Relaxed structures: K2CN2

In K2CN2, every N atom was replaced by P or As. Each began in the structure of K2CN2, and the atoms and the lattice relaxed within its symmetry.

K2CN2 (I4/mmm), unstable to distortion according to a learned potential, relaxed in PBEsol (Quantum ESPRESSO):
{"group": "I4/mmm", "cell": {"a": 5.103, "c": 9.104}, "sites": [["C", "2a", 0, 0, 0], ["K", "4d", 0, 0.5, 0.25], ["N", "4e", 0, 0, 0.1366]]}

K2CN2 (I4/mmm), unstable to distortion according to a learned potential, relaxed in HSE06 (VASP):
{"group": "I4/mmm", "cell": {"a": 5.168, "c": 9.23}, "sites": [["C", "2a", 0, 0, 0], ["K", "4d", 0, 0.5, 0.25], ["N", "4e", 0, 0, 0.1337]]}

K2CN2 (I4/mmm), unstable to distortion according to a learned potential, relaxed in PBEsol+D3 (SIESTA):
{"group": "I4/mmm", "cell": {"a": 5.101, "c": 8.884}, "sites": [["C", "2a", 0, 0, 0], ["K", "4d", 0, 0.5, 0.25], ["N", "4e", 0, 0, 0.1424]]}

K2CP2 (I4/mmm), unstable to distortion according to a learned potential, relaxed in PBEsol (Quantum ESPRESSO):
{"group": "I4/mmm", "cell": {"a": 6.342, "c": 9.144}, "sites": [["C", "2a", 0, 0, 0], ["K", "4d", 0, 0.5, 0.25], ["P", "4e", 0, 0, 0.1809]]}

K2CP2 (I4/mmm), unstable to distortion according to a learned potential, relaxed in HSE06 (VASP) (doubtful: it relaxed to a cell whose proportions differ from the given one's by over 8%):
{"group": "I4/mmm", "cell": {"a": 6.406, "c": 9.79}, "sites": [["C", "2a", 0, 0, 0], ["K", "4d", 0, 0.5, 0.25], ["P", "4e", 0, 0, 0.1677]]}

K2CAs2 (I4/mmm), unstable to distortion according to a learned potential, relaxed in PBEsol (Quantum ESPRESSO):
{"group": "I4/mmm", "cell": {"a": 6.566, "c": 8.735}, "sites": [["As", "4e", 0, 0, 0.2039], ["C", "2a", 0, 0, 0], ["K", "4d", 0, 0.5, 0.25]]}
